Relaxed point defects in Ga10Si2O19 (Cmc21)

Each is one defect in a periodic cell, named by the atoms that it adds and removes. Nearby atoms may have rearranged, and its site needn't be the most stable one. Unless it was free, the lattice is the bulk crystal's, which may come from another functional.

Si in place of one O atom (Ga40O75Si9, charge +2), loosely relaxed in r2SCAN:
124
Lattice="6.1178 0 7.7963 -6.1178 0 7.7963 3.0589 -15.3465 0" pbc="T T T"
O 0.037 -0.812 0.682
Ga 1.593 -9.481 1.422
Ga 1.48 -1.878 1.423
O 0.016 -2.988 2.144
O 3.087 -10.516 2.152
Ga 3.083 -12.301 2.506
Si 3.069 -7.397 2.837
O 1.619 -8.237 2.967
Ga 3.057 -4.385 2.972
O -1.464 -0.792 3.016
O 1.492 -0.762 3.007
O 1.554 -12.837 3.362
O 4.517 -12.795 3.495
Si 0.025 -3.643 3.627
O -1.259 -4.671 3.755
O 1.385 -4.586 3.805
Ga 0.017 -8.611 3.901
Ga 3.025 -1.026 4.014
Ga -0.004 -0.421 4.108
O 3.056 -6.616 4.353
O 6.14 -14.695 4.763
O -0.013 -2.435 4.785
O 3.098 -2.621 4.866
O 0.01 -14.888 4.956
O 0.022 -7.047 4.953
Ga 4.673 -13.569 5.219
Ga 1.552 -13.533 5.15
Ga 1.521 -5.851 5.366
Ga 4.618 -5.892 5.364
Ga -1.481 -5.814 5.385
O 6.114 -12.231 5.497
O 0.061 -12.354 5.646
O 0.021 -9.301 5.737
O 6.157 -9.342 5.759
O 2.996 -12.425 5.941
O 0.039 -4.867 6.115
O -3.043 -5.082 6.458
O 3.082 -5.119 6.456
Ga -3.048 -2.965 6.498
Ga 3.073 -3.193 6.572
Ga 0.017 -3.113 6.573
Si -3.023 -0.323 6.586
Ga 0.027 -10.897 6.747
Si 0.026 -7.903 6.748
Si 6.141 -7.939 6.73
Ga 6.143 -10.97 6.825
O 4.573 -14.386 6.899
O -1.425 -7.109 6.923
O 1.481 -7.113 6.915
O 4.682 -7.139 6.912
O 1.319 -14.505 6.997
O 7.579 -14.15 6.996
O -1.191 -14.449 7.06
Si 3.037 -11.653 7.386
Si -2.97 -11.647 7.412
O -4.58 -2.86 7.534
O -1.503 -2.845 7.522
O 1.547 -2.76 7.473
O 4.595 -2.778 7.487
O 7.886 -10.763 7.599
O -1.639 -10.692 7.628
O 1.707 -10.711 7.591
O 4.382 -10.73 7.551
Ga 3.015 -14.62 7.772
Ga -3.04 -6.612 7.809
Ga 3.085 -6.633 7.844
Ga 6.075 -14.303 8.014
O 6.143 -8.817 8.224
O 0.034 -8.763 8.256
O -2.886 -12.9 8.519
O 2.98 -12.873 8.55
O -3.022 -0.618 8.5
Ga -0.038 -14.132 8.626
O -0.006 -0.836 8.598
O 3.075 -0.658 8.585
O 6.024 -12.589 8.662
O -3.041 -8.266 8.818
O 3.09 -8.281 8.806
O 0.073 -12.468 9.072
Ga 1.592 -1.789 9.13
Ga 4.593 -1.762 9.135
Ga 4.572 -9.47 9.214
Ga -1.538 -9.449 9.24
Ga 1.596 -9.443 9.238
Ga -1.488 -1.912 9.22
O -3.062 -5.987 9.663
O 3.103 -5.969 9.679
O -3.062 -2.862 9.802
O 3.084 -2.847 9.814
O 3.082 -10.506 9.943
O 0.001 -3.009 9.976
Ga 3.089 -12.268 10.351
Ga 6.13 -12.134 10.412
O 6.134 -10.246 10.359
O 0.03 -10.17 10.48
Si 3.097 -7.361 10.657
O -1.589 -8.204 10.775
O 1.651 -8.199 10.779
O 4.538 -8.223 10.767
O -1.528 -0.8 10.818
O 1.54 -0.804 10.817
Ga 0.03 -11.996 10.884
Ga 3.087 -4.315 10.901
O 4.605 -12.838 11.195
O 1.657 -12.772 11.325
Si 0.001 -3.76 11.409
O 1.308 -4.742 11.523
O -1.372 -4.659 11.577
Ga 0.035 -8.628 11.716
Ga 3.106 -1.244 11.663
Ga 0.013 -0.821 11.784
O 3.101 -6.589 12.167
O 3.052 -2.935 12.441
O 0.042 -2.553 12.587
O 0.021 -7.073 12.756
O 3.149 -14.749 12.959
Ga 1.503 -13.594 13.016
Ga 4.648 -13.454 12.994
Ga 1.536 -5.851 13.177
O 3.231 -12.321 13.74
O -0.004 -4.899 13.883
Ga 0.011 -3.18 14.429
O 1.468 -7.124 14.713
Ga 3.103 -14.662 15.312

Si in place of one O atom (Ga40O75Si9, charge +4), loosely relaxed in r2SCAN:
124
Lattice="6.1178 0 7.7963 -6.1178 0 7.7963 3.0589 -15.3465 0" pbc="T T T"
O 3.201 -12.781 0.847
O -0.011 -0.792 0.848
Ga 1.553 -9.511 1.442
O -0.002 -3.021 2.116
O 3.077 -10.434 2.255
Ga 3.083 -12.191 2.618
Si 3.025 -7.411 2.787
O 1.555 -8.252 2.95
Ga 3.031 -4.405 2.929
O -1.457 -0.83 3.128
O 1.433 -0.775 3.221
O 1.56 -12.74 3.43
O 4.568 -12.829 3.478
Si -0.015 -3.79 3.527
O -1.371 -4.709 3.715
O 1.335 -4.715 3.726
Ga -0.016 -8.69 3.907
Ga 3.029 -0.957 4.108
O 3.055 -6.615 4.297
Ga -0.041 -0.874 4.347
O -0.019 -14.537 4.676
O -0.034 -2.709 4.773
O -0.021 -7.1 4.915
O 3.087 -2.619 4.856
O -3.192 -2.463 4.865
O 6.146 -14.74 5.182
Ga 1.311 -13.288 5.228
Ga 4.738 -13.275 5.279
Ga -1.534 -5.911 5.32
Ga 1.497 -5.913 5.315
Ga 4.614 -5.843 5.287
O -0.105 -12.196 5.675
O 0.005 -9.358 5.717
O 6.131 -9.268 5.651
O 6.165 -12.232 5.777
O 3.035 -12.369 5.926
O -0.032 -5.008 6.138
O -3.049 -5.056 6.391
O 3.048 -5.131 6.401
Ga -0.05 -3.283 6.576
Ga 3.078 -3.221 6.552
Ga -3.082 -3.102 6.552
Si -0.01 -7.94 6.673
Si 6.125 -7.88 6.659
Si 2.965 -15.322 6.798
O 1.606 -14.405 6.812
O 4.323 -14.37 6.832
Ga 6.124 -10.741 6.801
O 1.463 -7.166 6.85
O 4.68 -7.091 6.844
Ga -0.01 -10.886 6.923
O -1.494 -7.176 6.861
O -1.409 -14.348 6.963
O 7.754 -14.065 7.067
Ga 6.138 -14.741 7.365
Si -3.044 -11.631 7.433
O 1.486 -2.812 7.409
O -1.508 -2.581 7.414
Si 3.066 -11.785 7.491
O 4.591 -2.766 7.478
O -4.589 -2.7 7.493
O 1.768 -10.778 7.64
O -1.754 -10.634 7.639
O 4.444 -10.881 7.689
O 7.778 -10.823 7.725
Ga 3.067 -6.694 7.748
Ga -3.072 -6.657 7.781
Ga -2.95 -14.551 7.878
Ga 0.1 -14.305 8.004
O 6.112 -8.852 8.107
O 0.013 -8.825 8.163
O 0.077 -0.527 8.385
O 3.009 -0.821 8.453
O 0.07 -12.603 8.667
O -3.073 -0.62 8.688
O 3.041 -12.907 8.752
O -3.111 -8.277 8.805
O 3.096 -8.31 8.753
O 5.79 -13.475 8.918
Ga 1.583 -1.962 9.085
Ga 1.567 -9.453 9.175
Ga 4.56 -9.512 9.193
Ga -1.581 -9.442 9.21
Ga -4.595 -1.755 9.244
Ga -1.641 -1.773 9.187
Ga 4.596 -1.814 9.211
Ga 4.247 -14.372 9.42
O -3.092 -5.998 9.611
O 3.078 -6.035 9.585
O -3.093 -2.901 9.751
O 3.061 -2.903 9.81
O 0.011 -2.86 9.916
O 3.031 -10.393 10.037
O 6.091 -10.404 10.221
Ga 6.093 -12.313 10.348
O -0.021 -10.227 10.329
Ga -0.04 -12.12 10.407
Ga 2.927 -12.089 10.511
Si 3.075 -7.428 10.584
O 1.457 -0.561 10.614
O 4.541 -8.255 10.726
O -1.598 -8.173 10.704
O 1.587 -8.186 10.684
Ga 3.066 -4.471 10.686
O -1.573 -0.764 10.823
O 4.459 -12.906 11.108
O 1.445 -12.718 11.31
Si 0.005 -3.679 11.352
O -1.347 -4.612 11.476
O 1.351 -4.622 11.478
Ga -0.002 -8.6 11.621
Ga 3.061 -0.882 11.805
Ga -0.038 -0.775 11.773
O 3.044 -6.615 12.086
O 0.032 -2.481 12.529
O 3.054 -14.592 12.685
O 0.009 -7.023 12.674
Ga 4.586 -13.507 13.066
Ga 1.579 -13.429 13.078
Ga 1.504 -5.822 13.1
O 3.105 -12.212 13.713
O -0.003 -4.822 13.793
Ga 0.017 -3.112 14.404
O 1.447 -7.074 14.655

Si in place of one O atom (Ga40O75Si9, charge +6), loosely relaxed in r2SCAN:
124
Lattice="6.1178 0 7.7963 -6.1178 0 7.7963 3.0589 -15.3465 0" pbc="T T T"
O 0.047 -0.983 0.729
O 3.349 -13.004 1.05
Ga 1.621 -9.551 1.55
O 3.096 -10.512 2.349
O 0.274 -2.865 2.377
O 0.042 -10.298 2.652
Ga 3.095 -12.266 2.754
Si 3.115 -7.46 2.831
O -1.633 -0.671 2.771
O 1.683 -0.312 2.759
Ga 3.075 -4.443 2.864
O 1.628 -8.229 3.003
Ga 0.067 -1.073 3.171
O -1.24 -4.697 3.511
O 1.598 -12.864 3.679
O 4.556 -12.65 3.751
Ga 0.039 -8.561 3.941
O 1.505 -4.6 3.879
Si 0.063 -3.753 3.91
Ga 3.056 -0.728 4.136
O 3.14 -6.696 4.349
O 2.964 -2.41 4.73
O 0.075 -2.177 4.656
O 6.194 -14.441 4.843
O 0.059 -6.92 4.956
O -3.36 -0.132 5.225
Ga 1.663 -5.924 5.303
Ga 4.656 -5.906 5.327
Ga -1.492 -5.789 5.257
Ga -1.47 -13.516 5.445
Ga 4.808 -13.24 5.497
Ga 1.591 -13.004 5.521
O -0.235 -4.327 5.671
O -0.045 -12.285 5.84
O 6.235 -9.303 5.774
O -0.001 -9.198 5.776
O 6.248 -12.155 5.872
O 3.113 -12.275 6.245
Ga -3.144 -3.277 6.163
O -3.034 -5.089 6.374
O 3.102 -5.079 6.358
Ga 2.932 -3.173 6.384
Ga -0.167 -2.591 6.465
O 1.553 -14.563 6.625
O -1.943 -1.911 6.627
Si 6.184 -7.91 6.745
Si 0.022 -7.822 6.816
Si -2.771 -0.318 6.765
O 4.543 -14.446 6.873
Ga -0.029 -10.741 6.854
O 4.724 -7.113 6.927
O -1.386 -6.956 6.921
Ga 6.247 -10.753 6.988
O 1.462 -6.989 6.951
O -4.593 -2.635 7.11
O -1.194 -14.533 7.207
O 7.625 -14.216 7.17
O 4.521 -2.689 7.231
O 1.394 -2.853 7.347
Si -2.929 -11.8 7.706
O 1.637 -10.745 7.717
O 4.491 -10.687 7.686
Ga 3.003 -14.6 7.813
Si 3.093 -11.551 7.815
O -1.607 -10.8 7.834
Ga -3.027 -6.734 7.821
Ga 3.124 -6.676 7.845
O 7.935 -10.888 7.856
Ga 6.034 -14.314 8.072
O 6.226 -8.852 8.222
O 0.015 -8.735 8.257
O -0.149 -0.999 8.321
O -2.958 -0.665 8.436
O 2.89 -0.737 8.379
O 3.018 -12.987 8.727
O 3.107 -8.329 8.839
O 5.961 -12.738 8.92
O -3.013 -8.335 8.862
Ga -4.559 -2.172 8.917
Ga 4.363 -1.746 8.872
Ga 1.491 -1.899 9.008
Ga -0.833 -14.405 9.151
O 0.183 -12.98 9.254
Ga -1.517 -9.523 9.333
Ga 1.568 -9.467 9.256
Ga 4.644 -9.497 9.262
Ga -1.549 -1.775 9.346
O -2.981 -3.018 9.493
O -3.05 -6.046 9.644
O 3.095 -6.032 9.638
O 3.043 -2.936 9.568
O 3.12 -10.736 9.676
O -0.091 -3.02 9.835
O 0.057 -10.252 10.432
Ga 3.157 -12.384 10.526
Ga 6.157 -12.199 10.607
Si 3.108 -7.421 10.618
O 1.474 -0.797 10.629
Ga 3.1 -4.358 10.706
Ga 0.1 -12.101 10.829
O 1.694 -8.304 10.812
O 4.554 -8.277 10.792
O -1.531 -8.239 10.784
O -1.534 -0.66 10.832
Si -0.009 -3.793 11.266
O 4.648 -12.922 11.445
O 1.295 -4.765 11.385
O -1.401 -4.624 11.539
Ga 3.025 -1.22 11.546
O 1.735 -12.512 11.597
Ga 0.063 -8.689 11.732
Ga 0.05 -0.784 11.746
O 3.108 -6.604 12.116
O 3.025 -2.952 12.18
O 0.036 -2.552 12.413
O 0.034 -7.085 12.723
O 3.13 -14.842 13.066
Ga 1.532 -5.914 13.058
Ga 1.552 -13.379 13.262
O 0.045 -4.909 13.817
O 3.232 -12.449 14.006
Ga -0.082 -3.175 14.2
O 1.511 -7.094 14.682
Ga 3.083 -15.052 15.028

Si in place of one O atom (Ga40O75Si9, charge -2), loosely relaxed in r2SCAN:
124
Lattice="6.1178 0 7.7963 -6.1178 0 7.7963 3.0589 -15.3465 0" pbc="T T T"
O 3.038 -12.906 0.79
O 0 -0.83 0.793
Ga 1.593 -9.59 1.49
Si 1.841 -5.918 1.715
O 3.087 -10.598 2.2
O 0.07 -2.961 2.247
Ga 3.054 -12.352 2.585
O -1.548 -0.838 3.015
O 1.518 -0.763 3.046
Si 2.884 -7.415 3.133
O 1.715 -8.627 3.248
O 1.542 -12.714 3.482
O 4.571 -12.741 3.458
Si 0.052 -3.66 3.696
O -1.298 -4.623 3.802
Ga -0.004 -8.7 3.97
Ga 3.087 -0.962 4.001
Ga -0.018 -0.748 3.964
O 1.431 -4.432 4.115
O -0.008 -14.603 4.733
O 6.125 -14.618 4.704
O 3.028 -6.753 4.653
O 3.038 -14.559 4.88
O 0.036 -7.05 4.928
O -3.062 -2.536 4.885
O -0.068 -2.445 4.864
O 3.187 -2.4 5.067
Ga 1.477 -13.496 5.244
Ga 4.645 -13.541 5.22
Ga -1.518 -5.859 5.36
Ga 4.633 -5.841 5.36
Ga 1.478 -5.795 5.47
O 6.096 -12.279 5.634
O 0.005 -12.264 5.664
O 6.016 -9.311 5.723
O -0.011 -9.346 5.8
O 3.061 -12.241 5.957
O -3.084 -5.042 6.174
O -0.075 -4.903 6.235
O 3.086 -5.093 6.542
Ga -3.059 -3.211 6.549
Ga -0.04 -3.134 6.651
Ga 3.083 -3.141 6.665
Ga 6.095 -10.941 6.8
Si 6.133 -7.999 6.788
Si -0.015 -7.944 6.764
O -1.486 -7.181 6.828
O 4.642 -14.359 6.938
O 7.571 -14.361 6.941
Ga -0.004 -10.991 6.915
O 4.734 -7.121 6.913
O -1.461 -14.287 6.971
O 1.472 -14.305 6.967
O 1.417 -7.103 6.987
Si -3.089 -11.688 7.434
Si 3.061 -11.611 7.427
O -4.552 -2.769 7.517
O -1.575 -2.765 7.529
O 1.503 -2.839 7.528
O -1.721 -10.792 7.644
O 1.731 -10.646 7.645
O 4.658 -2.874 7.559
Ga -3.064 -14.64 7.687
Ga 3.062 -14.574 7.74
O 7.754 -10.833 7.669
O 4.413 -10.683 7.656
Ga -3.091 -6.904 7.839
Ga 3.099 -6.648 7.804
Ga 6.111 -14.391 8.027
Ga 0.002 -14.243 8.051
O -0.034 -8.769 8.265
O 6.151 -8.791 8.269
O -3.119 -8.67 8.432
O 3.055 -12.807 8.593
O 0.026 -0.809 8.568
O 3.07 -0.775 8.565
O -3.067 -0.607 8.618
O 6.052 -12.753 8.793
O 0.05 -12.549 8.753
O 3.093 -8.267 8.837
Ga -1.642 -9.502 9.219
Ga -4.534 -1.754 9.193
Ga 1.57 -1.837 9.175
Ga 4.572 -1.837 9.184
Ga -1.566 -1.699 9.164
Ga 1.539 -9.469 9.253
Ga 4.576 -9.519 9.265
O 3.107 -6.003 9.635
O 3.077 -2.986 9.737
O 3.035 -10.462 10
O -0.012 -2.976 9.967
O -3.008 -2.672 9.986
O 6.068 -10.305 10.335
Ga 3.043 -12.233 10.392
O -0.037 -10.192 10.389
Ga 6.095 -12.207 10.498
Ga -0.012 -12.105 10.521
Si 3.081 -7.432 10.585
Ga -3.019 -4.385 10.556
O -1.749 -8.224 10.74
O 1.596 -8.214 10.749
O 4.538 -8.262 10.786
Ga 3.099 -4.428 10.789
O 1.557 -0.845 10.808
O -1.483 -0.705 10.807
O 1.548 -12.676 11.276
O 4.525 -12.69 11.296
Si -0.001 -3.696 11.402
O 1.352 -4.64 11.526
O -1.378 -4.582 11.618
Ga -0.089 -8.602 11.656
Ga 0.029 -0.773 11.761
Ga 3.063 -0.932 11.858
O 3.086 -6.616 12.055
O -0.068 -6.959 12.5
O 0.046 -2.513 12.598
O 3.075 -14.619 12.737
Ga 1.475 -13.535 13.021
Ga 4.624 -13.499 13.043
Ga 1.502 -5.905 13.079
O 3.028 -12.288 13.737
O 0.038 -4.908 13.904
O 1.485 -7.309 14.42
Ga 0.047 -3.171 14.418

Si in place of one O atom (Ga40O75Si9, charge -4), loosely relaxed in r2SCAN:
124
Lattice="6.1178 0 7.7963 -6.1178 0 7.7963 3.0589 -15.3465 0" pbc="T T T"
O 3.045 -12.775 0.704
O 0.007 -0.77 0.755
Ga 1.566 -9.417 1.462
O 0.027 -3.19 1.898
O 3.073 -10.421 2.192
Ga 3.075 -12.214 2.506
Si 3.082 -7.355 2.921
O 1.627 -8.198 3.046
O -1.496 -0.984 2.991
Ga 3.072 -4.262 3.141
O 1.42 -0.8 3.061
O 1.538 -12.61 3.33
O 4.567 -12.73 3.351
Si 0.071 -3.853 3.374
O 1.363 -4.891 3.64
O -1.258 -4.816 3.652
Ga 0.017 -8.711 3.993
Ga 2.944 -1.095 4.052
Ga -0.075 -0.743 4.185
Ga -2.859 -1.027 4.286
O 0.026 -14.486 4.544
O 3.098 -6.645 4.467
O 0.266 -2.741 4.497
O -3.053 -3.049 4.71
O 6.04 -14.742 4.751
O 3.024 -2.804 4.833
O 0.019 -7.1 5.001
Ga 4.429 -13.611 5.122
Ga 1.517 -13.402 5.111
Ga 1.499 -5.855 5.391
Ga -1.461 -5.831 5.391
O -0.053 -12.158 5.549
Ga 4.644 -5.844 5.451
O 6.063 -12.356 5.622
O 0.037 -9.352 5.835
O 6.11 -9.354 5.836
O 3.162 -12.01 5.875
O 0.03 -4.868 6.122
Si -1.343 -1.104 6.179
O -3.048 -5.14 6.523
O 3.071 -5.116 6.532
Ga -0.117 -3.038 6.537
Ga 3.023 -3.18 6.624
Ga -2.838 -3.11 6.608
Si 0.021 -7.941 6.772
Si 6.13 -7.94 6.797
O 4.479 -14.37 6.902
O 7.578 -14.363 6.883
O -1.475 -14.322 6.854
O -1.425 -7.121 6.947
O 1.508 -13.707 7.005
Ga 6.076 -11.155 6.96
Ga 0.011 -11.127 7.014
O 1.472 -7.114 6.95
O 4.673 -7.109 6.973
O 4.611 -2.63 7.343
Si -3.079 -11.557 7.351
Si 3.07 -11.62 7.43
O -4.47 -2.627 7.395
Ga 2.866 -14.97 7.527
O 1.482 -2.709 7.458
O -1.762 -10.587 7.602
O 7.81 -10.633 7.635
Ga -3.064 -14.556 7.682
O 1.728 -10.657 7.713
O 4.409 -10.626 7.721
Ga 6.017 -14.354 7.871
Ga 0.019 -14.259 7.922
Ga -3.009 -6.573 7.885
Ga 3.058 -6.625 7.911
O -1.518 -3.354 7.973
O 0.012 -8.703 8.321
O 6.126 -8.667 8.339
O 3.156 -12.77 8.589
O 6.129 -12.596 8.559
O -0.147 -12.479 8.624
O 3.042 -0.665 8.604
O -3.015 -0.559 8.716
O 3.063 -8.272 8.854
O -3.054 -8.216 8.862
Ga 4.564 -1.812 9.122
O 0.05 -0.658 9.065
Ga -1.564 -9.416 9.25
Ga -1.55 -1.889 9.214
Ga 1.621 -1.835 9.216
Ga -4.574 -1.733 9.166
Ga 1.578 -9.442 9.293
Ga 4.544 -9.448 9.294
O 3.11 -3.08 9.562
O 3.045 -5.996 9.738
O -2.973 -5.964 9.75
O -3.187 -2.857 9.859
O 0.111 -3.049 10.018
O 3.032 -10.411 10.12
Ga 3.018 -12.229 10.327
Ga 6.087 -12.137 10.339
Ga -0.024 -12.091 10.414
O 0 -10.183 10.414
O 6.124 -10.205 10.37
Si 3.068 -7.355 10.729
O -1.588 -8.197 10.833
O 1.606 -8.179 10.848
O 4.523 -8.202 10.843
Ga 3.085 -4.195 10.984
O -1.583 -1.085 10.957
O 1.743 -1.094 11.01
O 1.493 -12.738 11.168
O 4.554 -12.637 11.165
Si 0.047 -3.729 11.455
O 1.306 -4.785 11.597
O -1.326 -4.66 11.644
Ga 0.074 -0.737 11.556
Ga 0.005 -8.677 11.796
O 3.088 -6.635 12.256
O 3.056 -14.529 12.493
O 0.05 -2.529 12.597
O 0.007 -7.073 12.821
Ga 1.4 -13.588 12.932
Ga 4.647 -13.462 12.915
Ga 1.534 -5.844 13.243
O 3.025 -12.214 13.687
O 0.027 -4.871 14.011
Ga 0.091 -3.075 14.399
O 1.476 -7.131 14.756

Si in place of one O atom (Ga40O75Si9, charge +3, atomic moments summing to 0.6 μB), loosely relaxed in r2SCAN:
124
Lattice="6.1178 0 7.7963 -6.1178 0 7.7963 3.0589 -15.3465 0" pbc="T T T"
O 0.067 -0.814 0.663
O 3.186 -12.943 0.802
Ga 1.593 -9.498 1.436
O 0.067 -2.966 2.103
O 3.066 -10.524 2.209
Ga 3.038 -12.3 2.562
O 0.013 -10.238 2.588
O 1.666 -0.53 2.745
Si 3.081 -7.411 2.843
O 1.626 -8.231 2.965
Ga 3.083 -4.402 2.95
O -1.431 -0.773 3.027
O 1.512 -12.855 3.418
O 4.497 -12.838 3.501
Si 0.055 -3.64 3.582
O -1.271 -4.616 3.728
O 1.389 -4.615 3.745
Ga 0.018 -8.614 3.892
Ga 3.075 -1.02 4.021
Ga 0.047 -0.366 4.084
O 3.074 -6.604 4.343
O -3.028 -2.809 4.709
O 0.097 -2.391 4.693
O 6.15 -14.698 4.756
O 3.05 -2.645 4.79
O 0.034 -7.035 4.923
O -0.068 -14.875 5.036
Ga 4.634 -13.616 5.242
Ga 1.497 -13.385 5.232
Ga 4.638 -5.901 5.348
Ga -1.456 -5.842 5.334
Ga 1.527 -5.844 5.344
O 6.049 -12.264 5.57
O 0 -12.298 5.658
O 0.014 -9.283 5.741
O 6.164 -9.36 5.764
O 2.98 -12.373 5.956
O 0.038 -4.822 6.056
O -3.031 -5.132 6.436
O 3.096 -5.104 6.433
Ga -3.005 -3.222 6.482
Ga 3.083 -3.184 6.531
Ga 0.056 -3.055 6.492
Si 6.146 -7.958 6.733
Si -2.988 -0.062 6.748
O 1.488 -14.518 6.809
Ga -0.006 -10.859 6.769
Si 0.032 -7.898 6.759
O 4.551 -14.38 6.942
Ga 6.124 -10.988 6.872
O -1.414 -7.094 6.901
O 1.479 -7.09 6.905
O 4.69 -7.143 6.902
O 7.546 -14.12 7.022
O -1.211 -14.395 7.196
Si 3.023 -11.634 7.418
O -4.549 -2.786 7.377
O -1.491 -2.729 7.395
O 1.567 -2.7 7.421
O 4.608 -2.694 7.409
Si -2.982 -11.695 7.496
O 7.883 -10.784 7.643
O 4.352 -10.689 7.564
O -1.625 -10.76 7.718
O 1.655 -10.745 7.651
Ga -3.029 -6.686 7.809
Ga 3.092 -6.638 7.822
Ga 2.994 -14.575 7.853
Ga 6.048 -14.268 8.041
O 6.146 -8.823 8.229
O 0.025 -8.757 8.253
O -2.937 -0.655 8.392
O 2.997 -12.837 8.589
O 0.014 -0.822 8.616
O 3.095 -0.623 8.613
O 5.997 -12.551 8.688
O -3.026 -8.312 8.812
O 3.075 -8.266 8.813
Ga -4.611 -1.97 9.09
Ga 1.617 -1.766 9.112
Ga 4.599 -1.726 9.121
O 0.115 -12.951 9.21
Ga 4.567 -9.462 9.214
Ga 1.586 -9.448 9.244
Ga -1.457 -1.916 9.167
Ga -0.646 -14.539 9.344
Ga -1.539 -9.487 9.268
O -3.035 -6.016 9.643
O 3.097 -5.969 9.657
O -3.047 -2.898 9.722
O 3.112 -2.855 9.761
O 0.016 -3.029 9.913
O 3.087 -10.484 9.957
Ga 3.08 -12.239 10.387
Ga 6.101 -12.122 10.444
O 0.021 -10.228 10.426
Si 3.088 -7.377 10.629
Ga 0.026 -12.061 10.818
O -1.587 -8.236 10.792
O 1.639 -8.213 10.783
O 4.542 -8.209 10.753
Ga 3.101 -4.333 10.808
O -1.52 -0.809 10.786
O 1.567 -0.804 10.82
O 4.586 -12.851 11.226
O 1.68 -12.635 11.442
Si 0.021 -3.754 11.355
O -1.34 -4.668 11.542
O 1.357 -4.695 11.525
Ga 0.036 -8.67 11.724
Ga 3.13 -1.152 11.716
Ga 0.028 -0.791 11.758
O 3.105 -6.586 12.138
O 0.019 -2.542 12.524
O 0.027 -7.088 12.737
O 3.12 -14.772 13.012
Ga 4.609 -13.43 13.035
Ga 1.456 -13.529 13.061
Ga 1.533 -5.892 13.141
O 3.216 -12.337 13.806
O 0.017 -4.906 13.871
Ga 0.002 -3.166 14.341
O 1.479 -7.139 14.698
Ga 3.069 -14.734 15.174

Si in place of one O atom (Ga40O75Si9, charge +5, atomic moments summing to 0.6 μB), relaxed in r2SCAN:
124
Lattice="6.1178 0 7.7963 -6.1178 0 7.7963 3.0589 -15.3465 0" pbc="T T T"
O 0.071 -0.886 0.666
O 3.315 -12.984 0.997
Ga 1.612 -9.519 1.527
O 0.114 -3.08 1.944
O 3.074 -10.505 2.348
Ga 3.077 -12.27 2.708
O 0.032 -10.269 2.661
O 1.674 -0.483 2.659
Si 3.079 -7.404 2.907
Ga 3.076 -4.411 2.864
O -1.516 -0.809 2.86
O 1.618 -8.214 2.999
Si 0.055 -3.744 3.428
O 1.568 -12.882 3.608
O -1.245 -4.71 3.598
O 4.542 -12.714 3.687
O 1.423 -4.614 3.733
Ga 0.058 -0.593 3.748
Ga 0.038 -8.58 3.95
Ga 3.064 -0.81 4.05
O 3.059 -6.614 4.395
O 0.058 -2.409 4.458
O 2.964 -2.487 4.681
O 6.176 -14.531 4.811
O 0.048 -6.98 4.977
O -3.241 -0.27 5.237
Ga -1.474 -5.826 5.323
Ga -1.496 -13.44 5.441
Ga 4.805 -13.348 5.429
Ga 1.57 -13.102 5.438
Ga 4.598 -5.861 5.367
Ga 1.506 -5.767 5.389
O -0.012 -12.284 5.833
O 6.196 -12.169 5.811
O 6.159 -9.304 5.798
O 0.039 -9.246 5.781
O -0.104 -4.665 6.038
O 3.095 -12.296 6.111
Ga -3.093 -3.297 6.278
Ga -0.085 -2.852 6.294
O 3.058 -5.022 6.391
Ga 2.998 -3.111 6.395
O -3.036 -5.12 6.454
O 1.608 -14.567 6.645
O -1.768 -2.005 6.73
Si 0.029 -7.857 6.807
Si 6.131 -7.903 6.77
Si -2.673 -0.362 6.752
O 4.586 -14.378 6.946
Ga -0.012 -10.753 6.896
O -1.42 -7.063 6.927
Ga 6.196 -10.798 6.986
O 4.682 -7.083 6.961
O 1.443 -6.995 6.977
O -1.191 -14.504 7.129
O 7.649 -14.178 7.095
O -4.54 -2.566 7.138
O 4.571 -2.611 7.217
O 1.438 -2.63 7.251
Si 3.081 -11.597 7.616
Si -2.96 -11.771 7.663
O 1.678 -10.758 7.745
O 4.429 -10.697 7.717
O 7.911 -10.853 7.819
O -1.626 -10.793 7.823
Ga -3.041 -6.742 7.835
Ga 3.039 -14.552 7.87
Ga 3.074 -6.674 7.867
Ga 6.116 -14.313 8.084
O 6.168 -8.853 8.241
O 0.031 -8.792 8.255
O -2.908 -0.638 8.389
O -0.07 -0.857 8.526
O 3.046 -0.719 8.469
O 3.021 -12.875 8.701
O -3.029 -8.354 8.828
O 6.019 -12.695 8.877
O 3.079 -8.306 8.872
Ga -4.591 -2.034 8.985
Ga 1.561 -1.825 8.987
Ga 4.534 -1.804 8.967
Ga -0.877 -14.427 9.074
O 0.127 -12.982 9.198
Ga -1.543 -9.493 9.331
Ga 1.588 -9.479 9.326
Ga 4.598 -9.477 9.313
Ga -1.507 -1.8 9.29
O -3.006 -2.975 9.499
O 3.066 -2.941 9.618
O -3.04 -6.045 9.657
O 3.079 -6.01 9.666
O -0.081 -3.048 9.811
O 3.122 -10.544 10
O 0.031 -10.238 10.448
Ga 3.151 -12.276 10.523
Ga 6.138 -12.166 10.578
Si 3.087 -7.398 10.656
O 1.557 -0.833 10.672
Ga 0.065 -12.1 10.774
O -1.583 -8.221 10.818
O 1.643 -8.238 10.843
O 4.552 -8.213 10.816
Ga 3.063 -4.386 10.76
O -1.516 -0.709 10.817
Si -0.022 -3.784 11.262
O 4.639 -12.898 11.419
O 1.26 -4.779 11.408
O 1.69 -12.589 11.517
O -1.411 -4.619 11.548
Ga 3.088 -1.362 11.543
Ga 0.082 -0.785 11.7
Ga 0.021 -8.658 11.76
O 3.089 -6.566 12.151
O 3.035 -3.052 12.273
O 0.043 -2.547 12.407
O -0.021 -7.068 12.768
O 3.153 -14.806 12.987
Ga 1.495 -5.904 13.103
Ga 1.524 -13.397 13.189
O 3.202 -12.372 13.94
O 0.026 -4.884 13.858
Ga -0.018 -3.138 14.222
O 1.467 -7.1 14.713
Ga 3.091 -15.063 14.922
